Relaxed crystal structures

Hf2TlN (P63/mmc), relaxed in r2SCAN:
{"group": "P6_3/mmc", "cell": {"a": 3.258, "c": 14.767}, "sites": [["Hf", "4f", "1/3", "2/3", 0.5835], ["Tl", "2c", "1/3", "2/3", 0.25], ["N", "2a", 0, 0, 0]]}

ZnZrN2 (I-42d), relaxed in r2SCAN:
{"group": "I-42d", "cell": {"a": 4.713, "c": 9.845}, "sites": [["Zn", "4a", 0, 0, 0], ["Zr", "4b", 0, 0, 0.5], ["N", "8d", 0.2493, 0.25, 0.125]]}
